Relaxed point defects in MgIn2Se2S2 (R-3m)

Each is one defect in a periodic cell, named by the atoms that it adds and removes. Nearby atoms may have rearranged, and its site needn't be the most stable one. Unless it was free, the lattice is the bulk crystal's, which may come from another functional.

In in place of one Se atom (In15Mg7S14Se13, charge +1), loosely relaxed in r2SCAN+rVV10:
49
Lattice="-9.9641 -3.4517 0 -7.9713 6.9033 0 -1.9928 -1.1506 -12.9798" pbc="T T T"
Mg -9.911 -1.175 -12.976
Mg -15.886 2.271 -12.956
Mg -11.898 2.289 -12.964
Mg -7.899 2.3 -12.963
S -3.868 -0.057 -11.759
S -9.878 3.445 -11.797
S -9.871 -3.46 -11.749
S -11.912 -0.011 -11.737
S -7.931 -0.007 -11.713
S -13.905 3.443 -11.738
S -15.868 -0.04 -11.644
In -4.358 0.278 -9.518
In -9.671 3.952 -9.466
In -10.22 -3.803 -9.377
In -11.923 0.046 -9.357
In -8.224 -0.007 -9.351
In -13.973 3.447 -9.366
In -15.967 0.026 -9.248
Se -11.777 2.48 -8.257
Se -10.104 -1.365 -8.128
Se -6.082 -1.078 -8.138
Se -15.945 2.331 -8.057
Se -8.069 2.321 -8.094
Se -13.892 -1.134 -8.023
In -11.209 5.152 -6.936
Se -7.967 0.004 -4.952
Se -5.942 3.441 -4.952
Se -13.91 3.5 -4.954
Se -9.996 -3.435 -4.936
Se -11.962 0.049 -4.924
Se -3.982 0.062 -4.753
Se -9.924 3.495 -4.804
In -9.971 -1.115 -3.67
In -15.944 2.311 -3.739
In -6.031 -1.149 -3.615
In -11.984 2.323 -3.622
In -7.872 2.26 -3.63
In -3.966 2.429 -3.57
In -9.924 5.812 -3.534
S -15.802 2.249 -1.362
S -9.92 -1.176 -1.294
S -5.944 -1.172 -1.254
S -11.901 2.303 -1.254
S -7.904 2.283 -1.264
S -3.92 2.294 -1.204
S -9.882 5.764 -1.191
Mg -17.714 3.395 -0.089
Mg -11.883 0.005 -0.021
Mg -3.954 -0.043 -0.011

In in place of one Se atom (In15Mg7S14Se13, charge +3), relaxed in r2SCAN+rVV10:
49
Lattice="-9.9641 -3.4517 0 -7.9713 6.9033 0 -1.9928 -1.1506 -12.9798" pbc="T T T"
Mg -6.032 -1.16 -12.947
S -9.985 -3.463 -11.803
S -9.939 3.478 -11.778
S -15.936 -0.001 -11.74
S -11.946 -0.002 -11.735
S -3.95 0.001 -11.733
S -13.98 3.445 -11.678
S -7.988 0.002 -11.645
In -9.59 -3.225 -9.533
In -9.96 3.076 -9.504
In -12.001 -0.037 -9.37
In -15.972 0.057 -9.374
In -4.298 0.21 -9.45
In -7.983 0.022 -9.26
In -13.893 3.462 -9.313
Se -10.025 -1.174 -8.03
Se -13.973 -1.114 -8.024
Se -5.958 -1.135 -7.998
Se -15.967 2.321 -8.036
Se -11.918 2.299 -8.029
Se -7.986 2.365 -8.013
In -10.048 5.624 -6.895
Se -11.968 0.016 -4.961
Se -5.943 3.406 -4.955
Se -13.991 3.463 -4.969
Se -10.044 -3.493 -4.895
Se -7.975 -0.007 -4.947
Se -3.932 -0.042 -4.868
Se -9.955 3.517 -4.84
In -6.027 -1.187 -3.651
In -9.989 -1.105 -3.684
In -15.944 2.245 -3.701
In -12.043 2.299 -3.682
In -7.887 2.259 -3.647
In -3.949 2.329 -3.635
In -9.976 5.771 -3.444
S -9.971 -1.149 -1.306
S -5.977 -1.148 -1.273
S -15.953 2.288 -1.321
S -11.957 2.315 -1.305
S -7.974 2.323 -1.273
S -3.969 2.27 -1.257
S -9.991 5.75 -1.116
Mg -9.948 -3.439 -0.114
Mg -11.948 0.027 -0.056
Mg -7.967 0.025 -0.066
Mg -13.939 3.435 -0.068
Mg -9.998 3.426 -0.002
Mg -5.945 3.437 -0.045

In in place of one Se atom (In15Mg7S14Se13, charge -1), relaxed in r2SCAN+rVV10:
49
Lattice="-9.9641 -3.4517 0 -7.9713 6.9033 0 -1.9928 -1.1506 -12.9798" pbc="T T T"
Mg -19.884 2.314 -12.955
Mg -13.942 -1.13 -12.944
Mg -9.962 -1.121 -12.946
Mg -5.961 -1.126 -12.944
Mg -15.914 2.316 -12.945
Mg -11.934 2.332 -12.924
Mg -7.96 2.333 -12.949
S -9.883 -3.432 -11.766
S -3.983 0.011 -11.751
S -15.924 0.006 -11.699
S -11.954 0.026 -11.734
S -7.969 0.048 -11.749
S -13.933 3.47 -11.695
S -9.938 3.479 -11.749
In -3.968 -0.556 -9.388
In -8.13 0.06 -9.36
In -18.005 2.928 -9.396
In -10.033 4.06 -9.375
In -15.936 -0.166 -9.297
In -11.953 -0.042 -9.329
In -13.966 3.395 -9.292
Se -13.892 -1.456 -8.236
Se -9.994 -1.387 -8.241
Se -11.864 2.315 -8.175
Se -8.177 2.419 -8.174
Se -6.207 -1.162 -8.105
Se -15.811 2.126 -8.041
In -1.971 -0.166 -7.108
Se -11.973 -0.003 -4.938
Se -8.007 0.003 -4.94
Se -5.973 3.419 -4.949
Se -13.944 3.466 -4.939
Se -9.969 3.473 -4.941
Se -9.934 -3.48 -4.787
Se -4.027 -0.034 -4.831
In -11.97 2.309 -3.663
In -7.975 2.301 -3.664
In -6.07 -1.168 -3.603
In -9.988 -1.11 -3.629
In -15.859 2.236 -3.634
In -3.995 2.31 -3.637
In -9.992 5.707 -3.572
S -9.961 -1.129 -1.263
S -15.888 2.294 -1.273
S -11.941 2.322 -1.285
S -7.97 2.329 -1.292
S -3.975 2.321 -1.271
S -5.992 -1.136 -1.24
S -9.965 5.76 -1.229

In in place of one Se atom (In15Mg7S14Se13, charge -3), relaxed in r2SCAN+rVV10:
49
Lattice="-9.9641 -3.4517 0 -7.9713 6.9033 0 -1.9928 -1.1506 -12.9798" pbc="T T T"
Mg -5.985 -1.146 -12.962
Mg -13.963 -1.171 -12.942
Mg -9.983 -1.174 -12.949
Mg -15.956 2.297 -12.928
Mg -11.946 2.295 -12.934
Mg -7.997 2.315 -12.946
Mg -9.968 5.75 -12.926
S -9.939 -3.437 -11.759
S -7.982 0.005 -11.775
S -4.026 0.006 -11.793
S -9.973 3.415 -11.759
S -15.955 0.008 -11.723
S -11.971 -0.025 -11.732
S -13.94 3.45 -11.739
In -7.951 0.04 -9.368
In -10.327 -3.562 -9.316
In -3.636 -0.148 -9.342
In -11.988 -0.027 -9.307
In -15.986 0.104 -9.302
In -13.907 3.476 -9.317
In -9.967 3.864 -9.304
Se -14.037 -1.128 -8.165
Se -9.929 -1.093 -8.159
Se -5.977 -1.111 -8.188
Se -11.922 2.271 -8.175
Se -7.982 2.307 -8.159
Se -15.96 2.43 -8.168
In -9.972 5.808 -7.276
Se -7.959 -0.026 -4.979
Se -3.971 -0.031 -4.96
Se -9.92 -3.468 -4.903
Se -11.961 -0.029 -4.927
Se -13.906 3.443 -4.924
Se -9.959 3.397 -4.912
Se -5.974 3.45 -4.942
In -9.94 -1.154 -3.671
In -5.974 -1.138 -3.651
In -7.949 2.252 -3.674
In -4.009 2.267 -3.676
In -9.952 5.72 -3.675
In -15.892 2.299 -3.646
In -11.952 2.252 -3.635
S -6.005 -1.173 -1.275
S -9.978 -1.143 -1.304
S -15.935 2.289 -1.278
S -11.965 2.289 -1.262
S -7.976 2.278 -1.3
S -4.013 2.317 -1.302
S -9.983 5.736 -1.311

In in place of one Se atom (In15Mg7S14Se13, charge +2, atomic moments summing to 0.6 μB), loosely relaxed in r2SCAN+rVV10:
49
Lattice="-9.9641 -3.4517 0 -7.9713 6.9033 0 -1.9928 -1.1506 -12.9798" pbc="T T T"
Mg -11.938 2.283 -12.968
S -3.897 -0.049 -11.788
S -9.89 3.461 -11.786
S -9.911 -3.475 -11.744
S -15.873 -0.047 -11.676
S -11.918 -0.009 -11.733
S -7.935 -0.003 -11.693
S -13.926 3.436 -11.719
In -4.348 0.258 -9.537
In -10.053 -3.629 -9.374
In -11.941 0.016 -9.361
In -13.984 3.449 -9.351
In -9.814 3.676 -9.437
In -15.966 0.015 -9.291
In -8.171 0.003 -9.327
Se -11.859 2.414 -8.155
Se -10.078 -1.292 -8.065
Se -6.028 -1.096 -8.099
Se -13.907 -1.149 -8.033
Se -15.96 2.298 -8.027
Se -8.041 2.329 -8.049
In -11.011 5.212 -6.971
Se -13.923 3.512 -4.952
Se -5.935 3.459 -4.957
Se -9.983 -3.424 -4.931
Se -7.948 0.026 -4.938
Se -11.942 0.057 -4.946
Se -3.953 0.018 -4.807
Se -9.931 3.525 -4.821
In -9.959 -1.1 -3.675
In -15.934 2.322 -3.721
In -6.02 -1.147 -3.607
In -11.992 2.331 -3.642
In -7.851 2.283 -3.627
In -3.945 2.424 -3.619
In -9.901 5.832 -3.521
S -9.917 -1.165 -1.297
S -15.844 2.261 -1.341
S -11.916 2.293 -1.27
S -7.926 2.319 -1.256
S -3.937 2.269 -1.251
S -5.965 -1.174 -1.236
S -9.914 5.748 -1.181
Mg -17.782 3.413 -0.115
Mg -11.892 -0.006 -0.047
Mg -7.935 0.01 -0.01
Mg -3.978 -0.045 -0.004
Mg -13.894 3.403 -0.005
Mg -5.894 3.442 -0.003

In in place of one Se atom (In15Mg7S14Se13, charge -2, atomic moments summing to 0.6 μB), relaxed in r2SCAN+rVV10:
49
Lattice="-9.9641 -3.4517 0 -7.9713 6.9033 0 -1.9928 -1.1506 -12.9798" pbc="T T T"
Mg -11.942 -4.585 -12.97
Mg -5.981 -1.13 -12.96
Mg -11.951 2.315 -12.952
Mg -7.967 2.325 -12.967
Mg -13.955 -1.133 -12.942
Mg -9.977 -1.141 -12.946
Mg -15.947 2.318 -12.933
S -9.923 -3.429 -11.758
S -7.981 0.036 -11.763
S -4.006 0.019 -11.79
S -9.956 3.449 -11.802
S -15.936 0.019 -11.713
S -11.962 0.014 -11.735
S -13.939 3.476 -11.724
In -3.8 -0.339 -9.377
In -8.055 0.062 -9.363
In -10.01 3.949 -9.409
In -10.169 -3.762 -9.336
In -15.928 -0.035 -9.3
In -11.967 -0.033 -9.319
In -13.939 3.46 -9.313
Se -13.95 -1.292 -8.193
Se -9.962 -1.238 -8.197
Se -6.092 -1.116 -8.155
Se -11.891 2.309 -8.195
Se -8.085 2.389 -8.191
Se -15.869 2.274 -8.103
In -9.986 5.924 -7.213
Se -7.967 -0.013 -4.964
Se -5.966 3.444 -4.952
Se -9.921 -3.452 -4.863
Se -11.957 -0.01 -4.933
Se -3.997 -0.009 -4.891
Se -9.953 3.434 -4.915
Se -13.913 3.459 -4.932
In -9.951 -1.127 -3.655
In -15.882 2.281 -3.659
In -7.948 2.271 -3.675
In -3.996 2.305 -3.656
In -6.004 -1.152 -3.631
In -11.952 2.278 -3.646
In -9.959 5.735 -3.64
S -9.974 -1.125 -1.288
S -6.002 -1.145 -1.261
S -15.915 2.302 -1.293
S -11.962 2.318 -1.271
S -7.971 2.303 -1.304
S -3.993 2.332 -1.286
S -9.981 5.756 -1.285

In in place of one Mg atom (In33Mg15S32Se32, charge +1), relaxed in r2SCAN+rVV10:
112
Lattice="7.9713 -4.6022 -12.9798 0 9.2044 -12.9798 7.9713 4.6022 12.9798" pbc="T T T"
In 7.961 2.302 -22.277
In 5.959 5.768 -22.278
In 9.961 5.768 -22.277
Se 7.962 4.612 -21.05
Se 7.972 2.297 -17.895
Se 5.98 5.745 -17.894
Se 9.962 5.744 -17.895
In 7.973 4.595 -16.626
S 7.968 -2.282 -14.253
S 5.977 1.159 -14.25
S 9.955 1.159 -14.251
S 11.941 4.601 -14.251
S 2.006 8.046 -14.252
S 9.953 8.047 -14.25
S 13.93 8.043 -14.253
S 3.988 4.602 -14.248
S 7.964 4.603 -14.246
S 5.978 8.047 -14.249
Mg 9.988 -1.103 -12.979
Mg 7.967 2.31 -12.981
Mg 11.953 2.302 -12.98
Mg 13.917 5.708 -12.983
Mg 5.979 5.751 -12.98
Mg 9.952 5.75 -12.981
S 7.969 -0.006 -11.729
S 5.973 3.453 -11.719
S 9.964 3.452 -11.72
S 3.974 6.91 -11.727
S 7.968 6.909 -11.719
S 11.96 6.909 -11.729
In 3.967 0.016 -9.329
In 7.962 0.021 -9.346
In 11.957 0.016 -9.327
In 1.983 3.452 -9.327
In 5.969 3.462 -9.339
In 9.955 3.462 -9.34
In 13.94 3.451 -9.328
In 3.984 6.909 -9.344
In 7.961 6.914 -9.339
In 11.937 6.908 -9.346
In 5.977 10.37 -9.328
In 9.944 10.37 -9.328
Se 5.974 -1.13 -8.075
Se 9.953 -1.13 -8.074
Se 3.981 2.313 -8.066
Se 7.964 2.31 -8.076
Se 11.946 2.313 -8.066
Se 1.994 5.76 -8.073
Se 5.969 5.763 -8.075
Se 9.956 5.762 -8.076
Se 13.93 5.76 -8.075
Se 3.984 9.207 -8.074
Se 7.963 9.21 -8.066
Se 11.941 9.205 -8.075
Se 3.994 0.002 -4.905
Se 7.972 -0.004 -4.914
Se 11.951 0 -4.905
Se 2.005 3.447 -4.906
Se 5.979 3.445 -4.904
Se 9.966 3.444 -4.904
Se 13.941 3.447 -4.905
Se 3.99 6.894 -4.915
Se 7.972 6.897 -4.904
Se 11.955 6.894 -4.913
Se 5.982 10.337 -4.907
Se 9.962 10.337 -4.905
In 5.99 -1.163 -3.651
In 9.958 -1.164 -3.652
In 1.996 5.756 -3.653
In 13.952 5.755 -3.652
In 3.979 9.191 -3.654
In 3.998 2.299 -3.634
In 7.974 2.293 -3.641
In 11.951 2.298 -3.635
In 5.981 5.746 -3.64
In 9.967 5.744 -3.641
In 7.974 9.186 -3.634
In 11.968 9.191 -3.65
S 3.974 2.298 -1.252
S 7.966 2.298 -1.26
S 11.96 2.296 -1.252
S 5.971 5.755 -1.26
S 9.962 5.754 -1.26
S 7.965 9.213 -1.251
Mg 4.031 0.002 -0.001
Mg 7.966 0.001 0
Mg 11.899 0.002 0.002
In 15.938 0.001 -0.001
Mg 5.982 3.456 0.001
Mg 9.954 3.456 0.001
Mg 13.92 3.498 -0.001
Mg 7.968 6.897 0.002
Mg 11.953 6.905 0
Mg 9.984 10.311 0.003
S 2.004 1.164 1.273
S 5.98 1.16 1.271
S 9.955 1.16 1.27
S 13.929 1.161 1.272
S 3.993 4.606 1.271
S 7.969 4.604 1.267
S 11.946 4.605 1.27
S 5.979 8.048 1.27
S 9.957 8.048 1.271
S 7.967 11.489 1.273
In 7.962 4.612 3.646
Se 5.973 3.462 4.915
Se 9.955 3.462 4.915
Se 7.963 6.91 4.916
Se 7.973 4.594 8.069
In 5.974 3.438 9.297
In 9.976 3.439 9.298
In 7.975 6.904 9.297

Mg in place of one In atom (In31Mg17S32Se32, charge -1), relaxed in r2SCAN+rVV10:
112
Lattice="7.9713 -4.6022 -12.9798 0 9.2044 -12.9798 7.9713 4.6022 12.9798" pbc="T T T"
In 7.965 2.322 -22.318
In 5.972 5.775 -22.32
In 9.957 5.774 -22.32
Se 7.967 4.623 -21.06
Se 7.979 2.331 -17.906
Se 6.006 5.738 -17.905
Se 9.942 5.731 -17.905
Mg 7.973 4.599 -16.641
S 7.97 -2.296 -14.251
S 5.971 1.154 -14.26
S 9.969 1.152 -14.258
S 3.973 4.614 -14.257
S 7.969 4.616 -14.304
S 11.968 4.613 -14.256
S 5.971 8.073 -14.255
S 9.969 8.073 -14.256
S 1.987 8.067 -14.249
S 13.953 8.066 -14.249
Mg 7.971 -4.59 -12.989
Mg 5.984 -1.128 -12.996
Mg 9.959 -1.129 -12.995
Mg 3.99 2.316 -13.001
Mg 11.952 2.316 -13
Mg 7.97 2.394 -13.048
Mg 6.035 5.732 -13.037
Mg 9.907 5.732 -13.038
Mg 2.001 5.764 -12.993
Mg 13.942 5.764 -12.992
S 7.972 0.043 -11.741
S 5.959 3.457 -11.709
S 9.984 3.457 -11.707
S 4.012 6.903 -11.74
S 7.972 6.936 -11.706
S 11.932 6.902 -11.739
In 7.964 0.025 -9.365
In 3.987 6.921 -9.362
In 11.943 6.92 -9.361
In 3.981 0.02 -9.345
In 11.948 0.02 -9.344
In 1.99 3.471 -9.344
In 5.97 3.471 -9.336
In 9.959 3.472 -9.334
In 13.94 3.47 -9.342
In 7.965 6.928 -9.333
In 5.972 10.372 -9.343
In 9.957 10.372 -9.343
Se 5.981 -1.126 -8.086
Se 9.954 -1.127 -8.085
Se 3.977 2.315 -8.072
Se 7.967 2.314 -8.073
Se 11.957 2.315 -8.071
Se 1.997 5.775 -8.089
Se 5.971 5.775 -8.071
Se 9.964 5.776 -8.07
Se 13.939 5.774 -8.088
Se 3.981 9.218 -8.087
Se 7.967 9.232 -8.07
Se 11.953 9.218 -8.087
Se 3.996 -0.004 -4.9
Se 7.976 -0.006 -4.912
Se 11.953 -0.006 -4.899
Se 5.987 3.448 -4.893
Se 9.966 3.449 -4.894
Se 2.002 3.453 -4.9
Se 13.949 3.452 -4.9
Se 3.993 6.902 -4.914
Se 7.976 6.9 -4.895
Se 11.962 6.904 -4.914
Se 5.98 10.347 -4.9
Se 9.969 10.348 -4.901
In 5.998 -1.212 -3.664
In 9.957 -1.217 -3.665
In 1.96 5.79 -3.668
In 14.001 5.79 -3.67
In 3.936 9.218 -3.666
In 12.018 9.221 -3.666
In 3.988 2.291 -3.645
In 7.98 2.275 -3.646
In 11.969 2.291 -3.645
In 5.971 5.758 -3.647
In 9.988 5.76 -3.648
In 7.977 9.209 -3.644
S 3.985 2.311 -1.261
S 7.97 2.316 -1.264
S 11.956 2.311 -1.261
S 5.984 5.758 -1.264
S 9.957 5.759 -1.265
S 7.97 9.214 -1.26
Mg 3.989 0.005 -0.013
Mg 7.972 0.004 -0.02
Mg 11.954 0.005 -0.013
Mg 5.978 3.461 -0.008
Mg 9.965 3.461 -0.008
Mg 7.971 6.914 -0.008
S 1.994 1.167 1.258
S 5.982 1.163 1.257
S 9.963 1.163 1.257
S 13.95 1.168 1.258
S 3.989 4.615 1.256
S 7.972 4.613 1.258
S 11.955 4.616 1.255
S 5.98 8.063 1.257
S 9.964 8.063 1.256
S 7.972 11.517 1.259
In 7.964 4.619 3.638
Se 5.972 3.469 4.898
Se 9.962 3.47 4.898
Se 7.968 6.922 4.897
Se 7.975 4.598 8.074
In 5.979 3.444 9.325
In 9.977 3.444 9.325
In 7.978 6.905 9.323
